Relaxed point defects in AgLiAl2Zn4O8 (P21)

Each is one defect in a periodic cell, named by the atoms that it adds and removes. Nearby atoms may have rearranged, and its site needn't be the most stable one. Unless it was free, the lattice is the bulk crystal's, which may come from another functional.

Ag in place of one Zn atom (Ag9Al16Li8O64Zn31, charge -1), relaxed in r2SCAN:
128
Lattice="0.0005 0 10.8721 0.0002 -10.3758 5.4361 13.1023 0 0.0463" pbc="T T T"
O 4.995 -0.631 0.742
O 11.395 -0.304 0.797
O 8.14 -0.829 0.998
O 1.705 -0.927 1.304
O 3.271 -3.256 1.76
O 6.603 -3.198 1.776
Zn 3.4 -0.071 1.776
Zn 13.094 -0.112 1.822
Zn 6.539 -0.015 1.823
O 0.411 -3.381 1.864
O 9.408 -3.251 1.867
Zn 9.728 -0.022 1.853
O 12.622 -5.978 3.586
O 3.643 -5.85 3.633
O 9.737 -5.85 3.609
Zn 3.385 -2.655 3.647
O 12.685 -0.815 3.627
O 3.718 -0.71 3.61
O 6.471 -5.802 3.697
Zn 0.017 -2.733 3.701
Zn 6.566 -2.609 3.667
Zn 9.709 -2.617 3.71
O 9.842 -0.651 3.737
O 6.517 -0.613 3.711
O 11.378 -3.522 4.161
Al 11.216 -5.264 4.379
Ag 1.612 -0.041 4.378
Ag 1.514 -5.247 4.516
Al 5.017 -5.212 4.525
O 4.978 -3.439 4.493
Al 11.343 -0.07 4.483
Al 5.051 -0.022 4.521
Li 8.142 -5.245 4.6
Li 8.176 -0.035 4.6
O 8.122 -8.393 4.729
O 1.705 -8.136 4.702
O 8.123 -3.205 4.742
O 1.73 -2.897 4.699
O 10.982 -5.638 6.056
O 5.001 -5.798 6.184
O 5.008 -0.595 6.189
O 11.417 -0.357 6.226
Li 4.951 -7.818 6.326
Li 4.95 -2.606 6.317
Al 8.067 -7.806 6.396
O 8.056 -6.041 6.433
Al 1.805 -2.551 6.44
Al 8.063 -2.607 6.403
O 8.149 -0.838 6.433
Al 1.836 -7.858 6.455
Ag 11.585 -7.82 6.52
Ag 11.483 -2.786 6.484
O 1.93 -6.149 6.704
O 1.763 -0.8 6.653
Ag 12.982 -5.379 6.923
O 3.319 -8.495 7.192
O 6.609 -8.408 7.214
Zn 3.451 -5.154 7.231
O 3.287 -3.191 7.188
O 6.595 -3.187 7.215
Zn 0.007 -0.117 7.206
O 0.482 -8.592 7.319
O 9.424 -8.453 7.307
Zn 6.516 -5.183 7.271
Zn 9.609 -5.224 7.322
O 9.391 -3.261 7.34
O 0.425 -3.121 7.304
Zn 9.762 -0.059 7.269
Zn 6.564 -0.004 7.26
O 3.707 -0.681 9.037
Zn 0.042 -7.867 9.115
Zn 3.391 -7.828 9.061
Zn 6.575 -7.788 9.095
Zn 9.75 -7.809 9.142
O 3.72 -5.879 9.056
Zn 0.025 -2.681 9.128
Zn 3.377 -2.63 9.088
Zn 6.564 -2.596 9.102
O 12.708 -0.736 9.095
O 6.514 -0.6 9.148
O 12.713 -6.006 9.248
O 6.508 -5.791 9.158
O 9.834 -5.831 9.188
Zn 9.731 -2.605 9.165
O 9.851 -0.635 9.174
O 11.42 -8.715 9.626
Ag 1.617 -5.228 9.715
O 11.404 -3.481 9.659
O 4.984 -8.627 9.921
Al 11.334 -5.223 9.925
O 4.975 -3.436 9.925
Ag 1.641 -0.072 9.897
Al 11.337 -0.02 9.92
Al 5.046 -5.208 9.978
Li 8.16 -5.223 10.038
Al 5.045 -0.019 9.959
Li 8.175 -0.029 10.036
O 1.752 -8.129 10.14
O 8.138 -8.395 10.154
O 8.123 -3.192 10.172
O 1.728 -2.908 10.152
O 4.971 -5.792 11.639
O 11.35 -5.48 11.678
Li 4.946 -7.811 11.755
Al 8.074 -7.811 11.819
O 8.096 -6.039 11.834
Li 4.938 -2.644 11.76
Al 8.061 -2.598 11.832
Al 1.773 -7.821 11.88
Ag 11.505 -7.811 11.876
Al 1.776 -2.661 11.898
Ag 11.5 -2.628 11.921
O 1.683 -6.083 12.134
Zn 3.428 -10.356 12.649
O 3.276 -8.39 12.637
O 6.612 -8.391 12.644
Zn 9.672 -5.204 12.648
O 0.411 -8.552 12.724
O 9.425 -8.484 12.719
Zn 13.068 -5.297 12.651
Zn 3.359 -5.235 12.652
Zn 6.533 -5.197 12.695
Zn 0.013 -7.874 14.549
Zn 3.367 -7.804 14.531
Zn 6.565 -7.793 14.533
Zn 9.71 -7.816 14.556
O 11.39 -8.663 15.081
O 4.968 -8.623 15.356

Ag in place of one Al atom (Ag9Al15Li8O64Zn32, charge -2), loosely relaxed in r2SCAN:
128
Lattice="0.0005 0 10.8721 0.0002 -10.3758 5.4361 13.1023 0 0.0463" pbc="T T T"
O 4.987 -0.59 0.742
O 11.406 -0.381 0.767
O 8.127 -0.865 0.986
O 1.731 -0.879 1.297
O 3.319 -3.218 1.746
O 6.573 -3.201 1.762
Zn 9.751 -0.097 1.809
Zn 13.073 -0.117 1.776
Zn 6.562 0 1.809
O 0.518 -3.343 1.921
O 9.351 -3.305 1.912
O 3.725 -5.876 3.594
Zn 3.398 -2.615 3.633
Zn 6.567 -2.602 3.647
O 12.701 -0.791 3.613
O 3.703 -0.67 3.595
O 6.499 -5.791 3.698
Zn 0.023 -2.689 3.697
Zn 9.728 -2.66 3.716
O 9.838 -0.692 3.717
O 6.503 -0.608 3.696
O 9.837 -5.872 3.821
O 12.825 -5.971 3.851
O 11.42 -3.51 4.204
Al 11.328 -0.072 4.438
Ag 1.604 -0.041 4.422
Al 11.357 -5.252 4.485
Ag 1.734 -5.17 4.499
Al 5.049 -5.206 4.531
O 4.974 -3.434 4.484
Al 5.046 -0.005 4.509
Li 8.161 -5.236 4.577
Li 8.174 -0.054 4.584
O 8.116 -8.429 4.704
O 1.756 -8.116 4.686
O 8.106 -3.204 4.724
O 1.744 -2.853 4.699
O 4.963 -5.781 6.194
O 11.383 -5.484 6.232
O 4.987 -0.604 6.17
O 11.401 -0.304 6.191
Li 4.95 -7.799 6.32
O 8.067 -6.053 6.313
Li 4.947 -2.633 6.311
Al 1.783 -7.815 6.43
Al 8.071 -7.82 6.364
Al 1.788 -2.599 6.448
Al 8.057 -2.611 6.385
O 8.132 -0.841 6.418
Ag 11.483 -7.805 6.504
Ag 11.494 -2.643 6.511
O 1.713 -6.08 6.675
O 1.709 -0.865 6.713
Zn 3.4 -10.363 7.206
O 0.439 -8.596 7.24
O 9.403 -8.543 7.248
O 3.28 -8.4 7.189
O 6.605 -8.39 7.203
Zn 3.363 -5.205 7.226
Zn 9.694 -5.226 7.186
O 3.278 -3.216 7.182
O 6.596 -3.205 7.202
Zn 3.397 -0.016 7.197
Zn 6.55 -0.008 7.247
Zn 13.086 -0.04 7.223
Zn 13.07 -5.266 7.272
Zn 6.568 -5.218 7.252
O 0.434 -3.338 7.263
O 9.409 -3.26 7.275
Zn 9.738 -0.043 7.267
O 9.315 -5.975 8.866
O 12.791 -6.04 8.972
O 3.705 -0.67 9.03
O 12.747 -0.714 9.031
Zn 0.031 -7.884 9.07
Zn 3.369 -7.785 9.083
Zn 6.599 -7.781 9.095
Zn 9.714 -7.824 9.099
O 3.602 -5.83 9.075
O 6.408 -5.805 9.123
Zn 0.025 -2.692 9.111
Zn 9.723 -2.656 9.139
Zn 3.385 -2.62 9.069
Zn 6.559 -2.607 9.087
O 6.502 -0.61 9.132
O 9.832 -0.628 9.144
O 11.401 -8.74 9.525
O 11.42 -3.238 9.693
O 4.972 -8.612 9.904
Ag 1.411 -5.168 9.921
O 4.96 -3.426 9.92
Al 11.345 -0.088 9.893
Ag 1.622 -0.045 9.893
Al 5.048 -0.01 9.948
Al 4.98 -5.199 9.952
Li 8.078 -5.23 10.02
Li 8.181 -0.052 10.019
O 1.737 -8.143 10.144
O 1.756 -2.865 10.146
O 8.112 -8.451 10.177
Ag 10.884 -5.48 10.236
O 8.094 -3.201 10.158
O 4.981 -5.799 11.61
Li 4.952 -7.815 11.738
Ag 11.488 -7.765 11.721
Li 4.954 -2.606 11.738
Al 8.078 -7.825 11.826
Al 8.055 -2.634 11.825
Al 1.791 -7.817 11.878
O 8.098 -6.055 11.89
Ag 11.513 -2.822 11.919
Al 1.82 -2.609 11.892
O 1.785 -6.087 12.166
O 11.513 -5.544 12.297
O 3.285 -8.43 12.616
O 6.599 -8.399 12.64
Zn 3.43 -5.188 12.646
O 0.419 -8.509 12.725
O 9.422 -8.477 12.744
Zn 6.529 -5.197 12.685
Zn 0.164 -5.271 12.839
Zn 9.684 -5.258 12.771
Zn 3.393 -7.822 14.499
Zn 6.583 -7.786 14.523
Zn 0.022 -7.893 14.563
Zn 9.746 -7.838 14.581
O 11.421 -8.708 15.097
O 4.982 -8.616 15.352

Ag in place of one Al atom (Ag9Al15Li8O64Zn32, charge -1, atomic moments summing to 0.9 μB), loosely relaxed in r2SCAN:
128
Lattice="0.0005 0 10.8721 0.0002 -10.3758 5.4361 13.1023 0 0.0463" pbc="T T T"
O 4.985 -0.603 0.74
O 11.398 -0.38 0.769
O 8.126 -0.864 0.981
O 1.728 -0.877 1.283
O 3.308 -3.23 1.747
O 6.59 -3.213 1.762
Zn 9.741 -0.097 1.81
Zn 13.078 -0.117 1.775
Zn 6.552 -0.012 1.808
O 0.497 -3.32 1.925
O 9.383 -3.286 1.894
O 3.726 -5.886 3.587
Zn 3.39 -2.63 3.638
Zn 6.562 -2.605 3.644
O 12.694 -0.756 3.619
O 3.701 -0.685 3.593
O 6.508 -5.795 3.693
Zn 0.022 -2.656 3.716
Zn 9.728 -2.634 3.716
O 9.841 -0.665 3.72
O 6.502 -0.611 3.696
O 12.812 -5.973 3.828
O 9.852 -5.869 3.818
O 11.418 -3.502 4.193
Ag 1.623 -0.051 4.436
Ag 1.743 -5.185 4.508
Al 5.05 -5.213 4.521
Al 11.365 -5.239 4.494
O 4.973 -3.441 4.48
Al 5.041 -0.018 4.51
Al 11.326 -0.05 4.459
Li 8.159 -5.237 4.589
Li 8.166 -0.04 4.582
O 8.12 -8.421 4.699
O 1.749 -8.124 4.688
O 8.113 -3.201 4.715
O 1.731 -2.868 4.712
O 4.965 -5.791 6.185
O 11.392 -5.484 6.235
O 4.981 -0.609 6.174
O 11.397 -0.308 6.206
Li 4.945 -7.811 6.316
O 8.083 -6.053 6.344
Li 4.937 -2.639 6.312
Al 1.778 -7.824 6.432
Al 8.064 -7.822 6.36
Al 8.053 -2.602 6.373
O 8.129 -0.832 6.414
Ag 11.485 -7.806 6.486
Al 1.772 -2.614 6.463
Ag 11.5 -2.635 6.494
O 1.702 -6.089 6.689
O 1.692 -0.878 6.727
Zn 3.402 -10.374 7.205
O 0.422 -8.589 7.244
O 9.408 -8.533 7.242
O 3.273 -8.41 7.189
O 6.606 -8.398 7.2
Zn 3.367 -5.216 7.22
Zn 6.552 -5.213 7.241
Zn 9.696 -5.205 7.162
O 3.265 -3.231 7.189
O 6.599 -3.206 7.195
Zn 13.078 -0.052 7.246
Zn 3.39 -0.033 7.202
Zn 6.541 -0.006 7.244
Zn 13.068 -5.281 7.291
O 0.414 -3.352 7.284
O 9.409 -3.25 7.264
Zn 9.73 -0.031 7.261
O 9.474 -5.93 8.899
O 12.773 -6.034 9.012
O 12.709 -0.77 9.045
O 3.694 -0.685 9.036
Zn 0.036 -7.885 9.066
Zn 3.368 -7.802 9.084
Zn 6.574 -7.794 9.09
Zn 9.699 -7.837 9.069
O 3.629 -5.85 9.065
O 6.441 -5.808 9.118
Zn 0 -2.729 9.13
Zn 3.373 -2.636 9.078
Zn 6.548 -2.608 9.082
Zn 9.674 -2.615 9.113
O 6.497 -0.613 9.128
O 9.823 -0.623 9.144
O 11.391 -8.697 9.604
O 11.356 -3.304 9.673
O 4.968 -8.624 9.907
Ag 1.474 -5.203 9.898
Al 5.001 -5.21 9.946
O 4.96 -3.437 9.918
Ag 1.603 -0.057 9.872
Al 11.333 -0.079 9.898
Al 5.04 -0.02 9.947
Li 8.09 -5.228 9.994
Li 8.163 -0.049 10.02
O 1.728 -8.143 10.142
O 1.729 -2.885 10.15
O 8.122 -8.418 10.163
O 8.093 -3.209 10.155
Ag 10.926 -5.397 10.271
O 5.002 -5.81 11.605
Li 4.947 -7.828 11.743
Ag 11.484 -7.701 11.71
Li 4.955 -2.62 11.741
Al 8.089 -7.814 11.822
Al 8.06 -2.632 11.821
Al 1.777 -7.828 11.878
O 8.15 -6.038 11.874
Ag 11.54 -2.78 11.917
Al 1.816 -2.609 11.893
O 1.785 -6.094 12.161
O 11.544 -5.493 12.241
O 3.266 -8.446 12.619
O 6.616 -8.392 12.634
Zn 3.443 -5.2 12.636
O 0.378 -8.504 12.709
O 9.448 -8.457 12.73
Zn 6.549 -5.206 12.678
Zn 9.687 -5.229 12.821
Zn 0.208 -5.248 12.873
Zn 3.391 -7.832 14.498
Zn 6.575 -7.79 14.521
Zn 0.029 -7.897 14.565
Zn 9.743 -7.842 14.582
O 11.423 -8.709 15.086
O 4.981 -8.625 15.347

Zn in place of one O atom (Ag8Al16Li8O63Zn33, charge +2), loosely relaxed in r2SCAN:
128
Lattice="0.0005 0 10.8721 0.0002 -10.3758 5.4361 13.1023 0 0.0463" pbc="T T T"
O 4.951 -0.633 0.735
O 11.386 -0.337 0.78
O 8.139 -0.862 0.991
O 1.637 -0.865 1.237
O 3.203 -3.243 1.738
O 0.351 -3.342 1.823
O 6.586 -3.227 1.754
Zn 3.361 -0.061 1.752
Zn 6.526 -0.059 1.804
Zn 9.724 -0.026 1.813
O 9.409 -3.31 1.861
O 12.662 -5.975 3.587
O 6.501 -5.832 3.631
Zn 3.353 -2.655 3.643
Zn 6.538 -2.633 3.644
O 3.627 -0.702 3.605
O 12.713 -0.721 3.615
O 3.662 -5.901 3.678
O 9.8 -5.848 3.67
Zn 9.685 -2.62 3.682
Zn 13.085 -2.64 3.677
O 9.849 -0.652 3.701
O 6.46 -0.644 3.695
O 11.392 -3.511 4.266
Al 11.288 -5.259 4.356
Al 11.327 -0.022 4.446
Ag 1.533 -5.254 4.498
Al 5.074 -5.248 4.485
Li 8.13 -5.248 4.546
O 4.941 -3.477 4.475
Al 4.998 -0.053 4.505
Li 8.141 -0.08 4.575
O 8.099 -8.424 4.699
O 1.682 -8.061 4.677
O 8.11 -3.229 4.713
O 1.657 -2.936 4.674
O 5.121 -5.889 6.129
O 4.939 -0.646 6.17
O 11.372 -0.369 6.19
Li 4.956 -7.908 6.294
Ag 11.315 -7.272 6.278
Li 4.926 -2.642 6.297
Al 1.74 -7.818 6.424
Al 8.072 -7.847 6.363
O 8.135 -6.068 6.387
Al 1.73 -2.673 6.408
Al 8.029 -2.65 6.377
O 8.122 -0.884 6.424
Ag 11.33 -2.618 6.45
O 1.852 -6.073 6.707
O 1.638 -0.958 6.728
Zn 12.23 -5.073 6.951
Zn 3.63 -5.26 7.09
Zn 13.048 -10.358 7.222
O 3.202 -8.468 7.186
O 0.269 -8.415 7.191
O 6.632 -8.444 7.202
O 9.504 -8.43 7.229
O 3.181 -3.33 7.196
O 6.569 -3.236 7.201
Zn 3.348 -0.065 7.184
Zn 13.045 -0.089 7.208
Zn 6.515 -0.046 7.233
Zn 9.658 -5.293 7.271
Zn 6.598 -5.218 7.262
O 0.384 -3.501 7.303
O 9.362 -3.346 7.316
Zn 9.693 -0.056 7.255
Zn 1.279 -5.06 8.192
O 12.716 -5.831 8.918
O 3.637 -5.866 9.002
O 3.656 -0.713 9.025
Zn 3.347 -7.868 9.062
Zn 6.546 -7.848 9.081
Zn 9.701 -7.842 9.115
Zn 13.079 -7.824 9.092
O 6.473 -5.843 9.128
Zn 3.385 -2.635 9.059
Zn 6.543 -2.627 9.093
Zn 9.663 -2.596 9.146
O 12.671 -0.689 9.058
O 6.474 -0.644 9.122
O 9.839 -0.632 9.15
O 9.855 -5.856 9.152
Zn 13.053 -2.567 9.191
O 11.381 -3.472 9.535
O 11.41 -8.653 9.644
Ag 1.612 -10.355 9.893
O 4.928 -8.651 9.898
Al 5.027 -5.238 9.943
Al 11.33 -5.196 9.864
O 4.936 -3.47 9.903
Al 5.015 -0.053 9.938
Ag 1.63 -0.005 9.854
Li 8.145 -5.254 10.011
Li 8.134 -0.059 10.018
O 8.123 -8.431 10.128
O 1.649 -7.969 10.132
O 1.653 -2.965 10.103
O 8.106 -3.226 10.159
Ag 2.033 -5.172 10.459
O 4.928 -5.818 11.609
O 11.41 -5.476 11.599
Li 4.915 -7.862 11.744
Li 4.921 -2.649 11.747
Al 8.052 -7.843 11.794
O 8.126 -6.069 11.814
Al 8.057 -2.632 11.826
Al 1.73 -7.845 11.91
Ag 11.444 -7.803 11.899
Al 1.718 -2.599 11.876
Ag 11.429 -2.618 11.857
O 1.681 -6.139 12.368
O 3.222 -8.477 12.607
O 6.589 -8.431 12.606
Zn 9.698 -5.254 12.636
Zn 6.544 -5.221 12.633
O 0.347 -8.567 12.705
O 9.41 -8.488 12.714
Zn 13.051 -5.254 12.677
Zn 3.44 -5.207 12.769
Zn 3.363 -7.853 14.498
Zn 6.541 -7.833 14.494
Zn 9.668 -7.838 14.545
Zn 13.098 -7.898 14.576
O 11.372 -8.614 15.179
O 4.947 -8.66 15.327
Al 11.3 -10.368 15.365

Zn in place of one O atom (Ag8Al16Li8O63Zn33, charge +4), loosely relaxed in r2SCAN:
128
Lattice="0.0005 0 10.8721 0.0002 -10.3758 5.4361 13.1023 0 0.0463" pbc="T T T"
O 4.943 -0.434 0.683
O 11.392 -0.314 0.82
O 8.17 -0.877 0.964
O 1.658 -0.916 1.191
O 3.248 -3.231 1.718
O 6.572 -3.128 1.768
Zn 6.549 -0.292 1.761
Zn 3.277 -0.104 1.763
Zn 13.073 -0.084 1.821
O 0.383 -3.359 1.853
O 9.381 -3.335 1.922
Zn 9.741 -0.061 1.867
Zn 3.34 -2.672 3.632
O 3.698 -0.72 3.554
O 3.642 -5.877 3.67
O 12.723 -5.948 3.679
O 6.493 -5.761 3.715
Zn 13.097 -2.672 3.708
Zn 6.603 -2.624 3.682
Zn 9.759 -2.646 3.728
O 9.887 -0.682 3.735
O 12.744 -0.749 3.65
O 6.533 -0.492 3.707
O 9.861 -5.844 3.78
O 11.422 -3.505 4.261
Ag 1.645 -0.009 4.406
Al 5.01 -5.174 4.468
Li 8.227 -5.216 4.528
Al 11.354 -5.242 4.522
O 4.972 -3.402 4.467
Al 4.99 -0.083 4.533
Al 11.365 -0.043 4.482
Ag 1.57 -5.205 4.556
O 1.755 -8.032 4.742
O 1.704 -2.902 4.678
Li 8.333 -0.113 4.674
O 8.077 -8.37 4.767
O 8.121 -3.183 4.776
Li 4.932 -8.874 6.114
O 4.981 -5.622 6.205
O 4.966 -0.596 6.194
O 11.393 -0.292 6.232
O 11.412 -5.562 6.265
Li 4.911 -2.549 6.312
Al 8.041 -7.789 6.415
Al 1.718 -2.547 6.405
Al 8.133 -2.518 6.417
O 8.186 -0.773 6.449
Al 1.816 -7.788 6.48
O 8.136 -6.02 6.499
Ag 11.462 -2.6 6.487
Ag 11.457 -7.876 6.56
O 1.653 -0.815 6.651
Zn 6.694 -4.879 6.777
O 1.732 -6.078 6.87
O 3.385 -8.38 7.21
O 6.479 -8.313 7.222
Zn 3.261 -5.004 7.155
O 3.237 -3.117 7.155
O 6.607 -3.07 7.198
O 0.504 -8.569 7.327
Zn 9.789 -5.203 7.318
Zn 13.074 -5.227 7.271
O 0.415 -3.324 7.283
Zn 13.053 -0.04 7.268
O 9.283 -8.512 7.394
O 9.396 -3.283 7.35
Zn 5 -7.08 7.492
O 4.094 -6.015 8.841
Zn 3.273 -2.539 9.032
O 3.619 -0.657 8.979
Zn 9.797 -7.782 9.15
Zn 13.077 -7.811 9.112
O 12.783 -5.88 9.12
Zn 13.094 -2.652 9.139
Zn 6.594 -2.627 9.118
O 6.516 -0.664 9.099
O 12.701 -0.744 9.089
Zn 6.764 -8.573 9.154
Zn 3.264 -8.037 9.228
O 9.904 -5.83 9.187
Zn 9.739 -2.585 9.163
O 9.848 -0.629 9.196
O 11.436 -8.684 9.627
O 11.406 -3.467 9.663
Al 5.03 -0.074 9.791
O 4.962 -8.67 9.886
Ag 1.749 -5.269 9.926
Al 11.387 -5.199 9.943
O 4.897 -3.371 9.905
Al 11.337 -0.031 9.947
Li 8.174 -0.023 10.012
O 1.701 -3.029 10.111
O 8.253 -8.418 10.235
O 1.646 -8.004 10.164
Li 8.475 -5.142 10.216
Al 4.546 -5.025 10.182
O 8.118 -3.262 10.172
O 4.921 -5.76 11.678
O 11.383 -5.502 11.683
Li 4.95 -7.803 11.781
Al 8.095 -2.651 11.832
Li 4.903 -2.59 11.774
Al 1.72 -7.783 11.926
Al 8.101 -7.786 11.883
Ag 11.481 -7.821 11.903
O 8.116 -6.009 11.871
Al 1.726 -2.662 11.856
Ag 11.436 -2.632 11.931
O 1.664 -6.035 12.131
Zn 3.339 -10.348 12.585
O 3.247 -8.38 12.582
O 6.605 -8.375 12.618
Zn 6.562 -10.362 12.662
Zn 13.037 -5.264 12.737
Zn 6.551 -5.15 12.691
Zn 9.77 -10.359 12.762
O 0.39 -8.508 12.785
O 9.429 -8.42 12.823
Zn 9.752 -5.274 12.772
Zn 3.278 -5.193 12.781
Zn 3.363 -7.835 14.487
Zn 6.579 -7.768 14.499
Zn 0.013 -7.863 14.61
Zn 9.734 -7.813 14.66
O 4.98 -8.681 15.19
O 11.414 -8.663 15.166
Ag 1.575 -10.333 15.287

Zn in place of one O atom (Ag8Al16Li8O63Zn33, charge -2), loosely relaxed in r2SCAN:
128
Lattice="0.0005 0 10.8721 0.0002 -10.3758 5.4361 13.1023 0 0.0463" pbc="T T T"
O 4.921 -0.635 0.719
O 11.36 -0.325 0.779
O 8.129 -0.839 1.019
O 1.675 -0.911 1.281
O 9.362 -3.387 1.828
O 6.577 -3.194 1.754
Zn 6.478 -0.099 1.786
Zn 13.061 -0.086 1.794
Zn 3.345 -0.028 1.766
Zn 9.717 -0.004 1.844
O 0.395 -3.367 1.851
O 3.721 -5.879 3.499
O 12.659 -5.963 3.63
Zn 3.325 -2.699 3.602
O 3.664 -0.759 3.573
O 12.681 -0.756 3.619
O 6.515 -5.781 3.669
Zn 0.004 -2.667 3.662
Zn 9.73 -2.673 3.652
Zn 6.55 -2.641 3.657
O 9.852 -0.715 3.687
O 6.484 -0.636 3.714
O 9.81 -5.831 3.862
O 11.401 -3.509 4.185
Ag 1.64 -5.252 4.426
Al 11.304 -0.033 4.441
Al 5.027 -5.218 4.46
Al 11.34 -5.229 4.524
O 4.946 -3.449 4.454
Al 4.982 -0.112 4.516
Ag 1.603 -0.021 4.453
Li 8.224 -0.245 4.639
O 1.735 -8.072 4.682
Li 8.116 -5.225 4.662
O 8.126 -3.192 4.716
O 1.691 -2.922 4.688
O 8.076 -8.354 4.802
O 4.944 -5.797 6.121
O 4.949 -0.635 6.19
O 11.355 -0.283 6.195
Li 4.922 -7.829 6.32
O 11.36 -5.475 6.269
Li 4.877 -2.598 6.272
Al 1.767 -7.823 6.435
Al 1.74 -2.627 6.429
Al 8.064 -2.603 6.383
Ag 11.455 -2.609 6.439
Al 7.968 -7.801 6.484
Ag 11.456 -7.811 6.507
O 8.153 -0.855 6.483
O 7.993 -6.012 6.554
O 1.687 -6.089 6.709
O 1.678 -0.894 6.71
O 6.53 -3.045 7.115
O 6.523 -8.523 7.201
O 3.257 -8.434 7.17
Zn 13.085 -5.268 7.242
Zn 3.352 -5.197 7.161
O 3.24 -3.226 7.161
Zn 13.059 -0.072 7.215
Zn 6.526 -0.028 7.24
O 0.41 -8.553 7.275
O 9.363 -8.447 7.342
Zn 9.678 -5.243 7.287
Zn 6.315 -5.004 7.312
O 0.389 -3.352 7.284
O 9.367 -3.304 7.319
O 3.752 -5.884 8.97
Zn 3.307 -2.562 9.037
O 12.65 -0.762 9.029
O 3.65 -0.625 9.011
Zn 0.02 -7.891 9.103
Zn 3.425 -7.831 9.056
O 12.71 -5.966 9.057
Zn 13.091 -2.667 9.142
Zn 6.545 -2.615 9.061
Zn 9.735 -2.548 9.092
O 6.483 -0.599 9.146
Zn 6.718 -8.24 9.225
Zn 9.616 -7.827 9.21
Zn 7.304 -6.066 9.163
O 9.808 -5.797 9.223
O 9.812 -0.595 9.175
O 11.376 -8.675 9.575
O 11.372 -3.5 9.612
Al 5.036 -5.067 9.833
O 4.935 -8.734 9.924
Ag 1.67 -5.226 9.878
Al 11.376 -5.235 9.896
O 4.891 -3.311 9.928
Ag 1.554 -0.02 9.913
Al 5.007 -0.014 9.939
Al 11.322 -0.026 9.909
O 1.742 -8.07 10.104
O 1.678 -2.898 10.116
Li 8.134 -0.015 10.053
O 8.135 -3.129 10.166
O 8.366 -8.792 10.399
Li 8.861 -4.815 10.586
O 5.043 -5.737 11.487
Li 4.975 -7.803 11.677
O 11.358 -5.485 11.651
Li 4.895 -2.614 11.744
Al 8.048 -2.588 11.844
Al 8.111 -7.864 11.87
Al 1.772 -7.811 11.855
Ag 11.465 -7.84 11.851
O 8.192 -6.065 11.875
Al 1.745 -2.642 11.865
Ag 11.466 -2.637 11.884
O 1.692 -6.078 12.139
Zn 3.408 -5.226 12.537
Zn 3.352 -10.367 12.611
O 3.282 -8.396 12.575
O 6.599 -8.391 12.648
Zn 6.56 -5.21 12.64
O 3.246 -3.258 12.58
Zn 9.718 -10.347 12.708
O 0.419 -8.538 12.71
Zn 13.077 -5.279 12.69
O 9.43 -8.407 12.9
Zn 9.787 -5.337 12.862
Zn 0.028 -7.869 14.535
Zn 3.378 -7.826 14.476
Zn 6.563 -7.796 14.534
Zn 9.718 -7.815 14.732
O 11.427 -8.668 15.114
O 4.961 -8.616 15.347
